Relaxed structures: I4/mcm CuAl2(110) on Im-3m Ta(110)

4 cells of CuAl2(110) on 11 of Ta(110), with [1-13] along [1-15]; the film is strained by +4.4% and −0.4% in the plane and −1.4% along its normal. The learned potential PET-MAD placed the film on the substrate, for up to three pairs of terminations. DFT then relaxed up to 6 Å on each side of the interface, with the rest of the substrate held and the rest of the film rigid, and the same atoms of each slab alone.

The interface (48 Al, 24 Cu and 55 Ta atoms), relaxed in r2SCAN+rVV10:
127
Lattice="-2.8527 -8.0687 0 9.509 -2.6896 0 0 0 35.84" pbc="T T F"
Ta 0.001 -8.071 6.897
Ta 2.853 -8.071 6.897
Ta 5.706 -8.071 6.897
Ta -0.95 -5.382 6.897
Ta 1.902 -5.382 6.897
Ta 4.755 -5.382 6.897
Ta 7.608 -5.382 6.897
Ta 0.952 -2.692 6.897
Ta 3.804 -2.692 6.897
Ta 6.657 -2.692 6.897
Ta 0.001 -0.003 6.897
Ta 4.755 -9.414 9.103
Ta -1.901 -6.725 9.103
Ta 0.951 -6.725 9.103
Ta 3.804 -6.725 9.103
Ta 6.657 -6.725 9.103
Ta 0 -4.035 9.103
Ta 2.853 -4.035 9.103
Ta 5.706 -4.035 9.103
Ta 8.559 -4.035 9.103
Ta 1.902 -1.346 9.103
Ta 4.755 -1.346 9.103
Ta 0 -8.069 11.467
Ta 2.853 -8.069 11.467
Ta 5.705 -8.069 11.467
Ta -0.951 -5.379 11.467
Ta 1.902 -5.379 11.467
Ta 4.755 -5.379 11.467
Ta 7.607 -5.379 11.467
Ta 0.951 -2.69 11.467
Ta 3.804 -2.69 11.467
Ta 6.656 -2.69 11.467
Ta 0 0 11.467
Ta 4.748 -9.419 13.735
Ta -1.877 -6.718 13.757
Ta 0.961 -6.734 13.796
Ta 3.8 -6.716 13.775
Ta 6.673 -6.72 13.76
Ta 0.012 -4.054 13.817
Ta 8.557 -4.054 13.75
Ta 2.847 -4.049 13.81
Ta 5.697 -4.042 13.775
Ta 1.902 -1.367 13.791
Ta 4.747 -1.353 13.773
Ta 6.614 -10.739 16.002
Ta 5.711 -8.048 16.019
Ta 2.851 -8.066 16.113
Ta 7.633 -5.382 16.131
Ta 6.661 -2.687 16.116
Ta -0.053 -8.174 16.165
Ta -0.946 -5.412 16.203
Ta 1.915 -5.389 16.209
Ta 4.772 -5.404 16.162
Ta 0.993 -2.671 16.225
Ta 3.828 -2.74 16.162
Al 5.005 -9.461 18.231
Al -1.729 -7.204 18.249
Al 6.675 -6.836 18.231
Al 8.746 -4.029 18.249
Al 1.08 -6.996 18.285
Al 6.009 -4.104 18.331
Al 5.133 -1.482 18.269
Al 3.896 -6.957 18.402
Al 3.213 -4.306 18.419
Al 0.257 -4.176 18.415
Al 2.382 -1.661 18.649
Cu 5.461 -7.802 20.245
Al -1.553 -5.462 20.201
Cu 4.974 -5.403 20.158
Cu 4.511 -2.959 20.184
Cu 6.225 -10.137 20.279
Cu 1.416 -8.565 20.322
Cu 0.326 -1.665 20.355
Cu 0.882 -6.193 20.525
Al 7.512 -5.362 20.506
Cu 0.203 -3.94 20.826
Al 3.716 -9.536 20.929
Al -0.877 -8.06 21.008
Al 2.707 -4.537 21.107
Al 4.593 -6.683 22.346
Al 5.696 -4.039 22.285
Al 6.469 -8.778 22.406
Al 1.982 -7.355 22.438
Al 8.422 -3.381 22.378
Al 3.814 -1.952 22.378
Al 1.173 -2.554 22.535
Al -0.304 -5.526 22.602
Al 3.766 -9.403 23.76
Al -0.989 -8.058 23.76
Al 7.569 -6.041 23.76
Al 2.815 -4.696 23.76
Cu 6.141 -10.074 24.5
Cu 1.387 -8.729 24.5
Cu 5.666 -7.721 24.486
Cu 0.912 -6.376 24.486
Cu 5.191 -5.367 24.5
Cu 0.436 -4.022 24.5
Cu 4.715 -3.014 24.486
Cu -0.039 -1.669 24.486
Al 3.293 -7.048 25.201
Al -1.462 -5.704 25.201
Al 7.096 -3.686 25.201
Al 2.342 -2.341 25.201
Al 5.103 -9.053 26.541
Al 0.348 -7.708 26.541
Al 6.223 -6.399 26.544
Al 1.469 -5.054 26.544
Al 4.152 -4.346 26.541
Al -0.603 -3.001 26.541
Al 5.272 -1.692 26.544
Al 0.518 -0.347 26.544
Al 3.29 -7.052 27.94
Al -1.465 -5.708 27.94
Al 7.093 -3.691 27.94
Al 2.339 -2.346 27.94
Cu 6.142 -10.078 28.603
Cu 1.388 -8.733 28.603
Cu 5.668 -7.723 28.633
Cu 0.913 -6.379 28.633
Cu 5.192 -5.371 28.603
Cu 0.437 -4.026 28.603
Cu 4.717 -3.017 28.633
Cu -0.038 -1.672 28.633
Al 3.767 -9.405 29.032
Al -0.988 -8.06 29.032
Al 7.57 -6.043 29.032
Al 2.816 -4.698 29.032

The strained slab of I4/mcm CuAl2(110) alone (48 Al and 24 Cu atoms), relaxed in r2SCAN+rVV10:
72
Lattice="-2.8527 -8.0687 0 9.509 -2.6896 0 0 0 24" pbc="T T F"
Al 5.082 -9.128 6.585
Al 0.327 -7.783 6.585
Al 6.219 -6.367 6.585
Al 1.465 -5.022 6.585
Al 4.13 -4.422 6.586
Al -0.625 -3.077 6.586
Al 5.269 -1.66 6.586
Al 0.514 -0.315 6.586
Al 3.273 -7.075 7.836
Al -1.481 -5.73 7.836
Al 7.077 -3.713 7.834
Al 2.322 -2.368 7.835
Cu 6.126 -10.101 8.705
Cu 1.371 -8.756 8.705
Cu 5.65 -7.747 8.696
Cu 0.896 -6.403 8.695
Cu 5.175 -5.394 8.705
Cu 0.42 -4.049 8.705
Cu 4.699 -3.041 8.695
Cu -0.055 -1.696 8.695
Al 3.748 -9.429 9.342
Al -1.006 -8.084 9.342
Al 7.552 -6.066 9.342
Al 2.798 -4.721 9.342
Al 6.709 -8.75 10.773
Al 1.954 -7.405 10.773
Al 4.592 -6.745 10.772
Al -0.162 -5.4 10.772
Al 5.758 -4.043 10.773
Al 8.396 -3.383 10.772
Al 1.003 -2.698 10.773
Al 3.641 -2.038 10.772
Al 3.749 -9.43 12.106
Al -1.006 -8.085 12.106
Al 7.552 -6.068 12.106
Al 2.798 -4.723 12.106
Cu 6.124 -10.1 12.846
Cu 1.37 -8.756 12.846
Cu 5.649 -7.747 12.832
Cu 0.895 -6.402 12.832
Cu 5.173 -5.394 12.846
Cu 0.419 -4.049 12.846
Cu 4.698 -3.041 12.832
Cu -0.056 -1.696 12.832
Al 3.276 -7.075 13.547
Al -1.479 -5.73 13.547
Al 7.079 -3.713 13.547
Al 2.325 -2.368 13.547
Al 5.085 -9.079 14.887
Al 0.331 -7.734 14.887
Al 6.206 -6.425 14.89
Al 1.452 -5.081 14.89
Al 4.135 -4.372 14.887
Al -0.62 -3.028 14.887
Al 5.255 -1.719 14.89
Al 0.501 -0.374 14.89
Al 3.272 -7.079 16.286
Al -1.482 -5.734 16.286
Al 7.076 -3.717 16.286
Al 2.322 -2.373 16.286
Cu 6.125 -10.105 16.949
Cu 1.371 -8.76 16.949
Cu 5.175 -5.398 16.949
Cu 0.42 -4.053 16.949
Cu 5.651 -7.75 16.979
Cu 0.896 -6.405 16.979
Cu 4.7 -3.043 16.979
Cu -0.055 -1.699 16.979
Al 3.75 -9.432 17.378
Al -1.005 -8.087 17.378
Al 7.553 -6.07 17.378
Al 2.799 -4.725 17.378

The interface (48 Al, 24 Cu and 55 Ta atoms), relaxed in r2SCAN+rVV10:
127
Lattice="-2.8527 -8.0687 0 9.509 -2.6896 0 0 0 35.84" pbc="T T F"
Ta 0.001 -8.071 6.929
Ta 2.853 -8.071 6.929
Ta 5.706 -8.071 6.929
Ta -0.95 -5.382 6.929
Ta 1.902 -5.382 6.929
Ta 4.755 -5.382 6.929
Ta 7.608 -5.382 6.929
Ta 0.952 -2.692 6.929
Ta 3.804 -2.692 6.929
Ta 6.657 -2.692 6.929
Ta 0.001 -0.003 6.929
Ta 4.755 -9.414 9.135
Ta -1.901 -6.725 9.135
Ta 0.951 -6.725 9.135
Ta 3.804 -6.725 9.135
Ta 6.657 -6.725 9.135
Ta 0 -4.035 9.135
Ta 2.853 -4.035 9.135
Ta 5.706 -4.035 9.135
Ta 8.559 -4.035 9.135
Ta 1.902 -1.346 9.135
Ta 4.755 -1.346 9.135
Ta 0 -8.069 11.499
Ta 2.853 -8.069 11.499
Ta 5.705 -8.069 11.499
Ta -0.951 -5.379 11.499
Ta 1.902 -5.379 11.499
Ta 4.755 -5.379 11.499
Ta 7.607 -5.379 11.499
Ta 0.951 -2.69 11.499
Ta 3.804 -2.69 11.499
Ta 6.656 -2.69 11.499
Ta 0 0 11.499
Ta 3.789 -6.717 13.739
Ta 8.572 -4.041 13.739
Ta 4.755 -9.413 13.832
Ta -1.886 -6.712 13.809
Ta 6.665 -6.744 13.787
Ta 5.696 -4.013 13.787
Ta 4.737 -1.356 13.808
Ta 0.936 -6.731 13.87
Ta 0.022 -4.028 13.852
Ta 2.829 -4.041 13.851
Ta 1.916 -1.338 13.87
Ta 3.005 -8.03 15.95
Ta 4.713 -5.413 16.005
Ta 7.646 -5.344 16.007
Ta 9.354 -2.73 15.953
Ta 5.8 -8.014 16.233
Ta -0.955 -5.333 16.215
Ta 3.808 -2.735 16.213
Ta 6.56 -2.742 16.232
Ta -0.003 -8.07 16.338
Ta 1.865 -5.475 16.275
Ta 0.986 -2.595 16.273
Al 2.18 -8.927 18.212
Al -2.189 -7.203 18.213
Al 6.176 -5.376 18.221
Cu 4.22 -7.033 18.345
Cu 8.13 -3.72 18.348
Cu 4.75 -9.411 18.371
Cu 3.789 -4.625 18.486
Al 1.421 -4.033 18.494
Cu -0.946 -3.439 18.488
Cu -0.257 -5.776 18.72
Cu 3.099 -2.287 18.714
Cu -0.005 -8.065 18.993
Al 6.632 -7.694 19.364
Al 2.041 -6.449 19.364
Al 5.718 -3.058 19.363
Al 0.803 -1.613 19.36
Al 5.7 -10.442 20.572
Al 3.798 -8.379 20.572
Al 4.779 -5.729 20.617
Al 7.572 -5.022 20.618
Al 1.147 -9.146 20.828
Al -1.158 -6.986 20.829
Al 0.043 -4.364 20.768
Al 2.801 -3.697 20.766
Al 6.65 -7.71 22.069
Al 1.901 -6.397 22.071
Al 5.7 -3.043 22.068
Al 0.94 -1.665 22.069
Cu 4.748 -9.41 22.725
Cu -0.005 -8.066 22.785
Cu 4.29 -7.075 22.761
Cu -0.47 -5.692 22.824
Cu 3.83 -4.727 22.769
Cu 8.061 -3.677 22.761
Cu -0.989 -3.335 22.769
Cu 3.311 -2.37 22.824
Al 2.372 -8.738 23.524
Al -2.382 -7.393 23.524
Al 6.176 -5.376 23.524
Al 1.421 -4.031 23.524
Al 5.33 -8.075 24.848
Al 0.576 -6.731 24.848
Al 3.213 -6.038 24.848
Al -1.541 -4.693 24.848
Al 4.38 -3.369 24.848
Al 7.017 -2.676 24.848
Al -0.375 -2.024 24.848
Al 2.263 -1.331 24.848
Al 2.37 -8.737 26.247
Al -2.384 -7.392 26.247
Al 6.174 -5.375 26.247
Al 1.419 -4.03 26.247
Cu 4.748 -9.408 26.916
Cu -0.007 -8.063 26.916
Cu 4.273 -7.056 26.903
Cu -0.482 -5.711 26.903
Cu 3.797 -4.701 26.916
Cu 8.076 -3.694 26.903
Cu -0.957 -3.357 26.916
Cu 3.322 -2.349 26.903
Al 6.652 -7.725 27.74
Al 1.898 -6.38 27.74
Al 5.701 -3.018 27.74
Al 0.947 -1.674 27.74
Al 5.777 -10.422 29.004
Al 1.023 -9.078 29.004
Al 3.714 -8.398 29.006
Al -1.04 -7.053 29.006
Al 4.826 -5.716 29.004
Al 7.518 -5.036 29.006
Al 0.072 -4.371 29.004
Al 2.764 -3.692 29.006

The strained slab of I4/mcm CuAl2(110) alone (48 Al and 24 Cu atoms), relaxed in r2SCAN+rVV10:
72
Lattice="-2.8527 -8.0687 0 9.509 -2.6896 0 0 0 24" pbc="T T F"
Al 2.37 -8.738 6.517
Al -2.384 -7.393 6.517
Al 6.174 -5.376 6.517
Al 1.419 -4.031 6.517
Cu 4.747 -9.41 7.003
Cu -0.007 -8.065 7.003
Cu 4.272 -7.057 6.988
Cu -0.483 -5.712 6.988
Cu 3.796 -4.703 7.003
Cu 8.076 -3.695 6.988
Cu -0.958 -3.359 7.003
Cu 3.321 -2.35 6.988
Al 6.649 -7.729 7.669
Al 1.895 -6.384 7.669
Al 5.698 -3.022 7.669
Al 0.944 -1.678 7.669
Al 5.781 -10.433 9.066
Al 1.027 -9.088 9.066
Al 3.714 -8.387 9.066
Al -1.041 -7.042 9.066
Al 4.83 -5.726 9.066
Al 7.517 -5.025 9.066
Al 0.076 -4.381 9.066
Al 2.763 -3.68 9.066
Al 6.649 -7.729 10.436
Al 1.894 -6.384 10.436
Al 5.698 -3.022 10.436
Al 0.943 -1.677 10.436
Cu 4.747 -9.41 11.136
Cu -0.007 -8.065 11.136
Cu 3.796 -4.703 11.136
Cu -0.958 -3.358 11.136
Cu 4.272 -7.056 11.169
Cu -0.483 -5.711 11.169
Cu 8.075 -3.694 11.169
Cu 3.321 -2.349 11.169
Al 2.37 -8.737 11.895
Al -2.384 -7.392 11.895
Al 6.174 -5.375 11.895
Al 1.419 -4.03 11.895
Al 5.329 -8.075 13.219
Al 0.574 -6.73 13.219
Al 3.212 -6.037 13.219
Al -1.543 -4.692 13.219
Al 4.378 -3.368 13.219
Al 7.015 -2.675 13.219
Al -0.377 -2.023 13.219
Al 2.261 -1.33 13.219
Al 2.369 -8.736 14.619
Al -2.386 -7.391 14.619
Al 6.172 -5.374 14.619
Al 1.418 -4.029 14.619
Cu 4.746 -9.407 15.287
Cu -0.008 -8.063 15.287
Cu 4.271 -7.055 15.275
Cu -0.483 -5.71 15.275
Cu 3.796 -4.701 15.287
Cu 8.075 -3.693 15.275
Cu -0.959 -3.356 15.287
Cu 3.32 -2.348 15.275
Al 6.651 -7.724 16.111
Al 1.896 -6.379 16.111
Al 5.7 -3.018 16.111
Al 0.945 -1.673 16.111
Al 5.776 -10.421 17.375
Al 1.021 -9.077 17.375
Al 3.713 -8.398 17.377
Al -1.042 -7.053 17.377
Al 4.825 -5.715 17.375
Al 7.516 -5.036 17.377
Al 0.07 -4.37 17.375
Al 2.762 -3.691 17.377
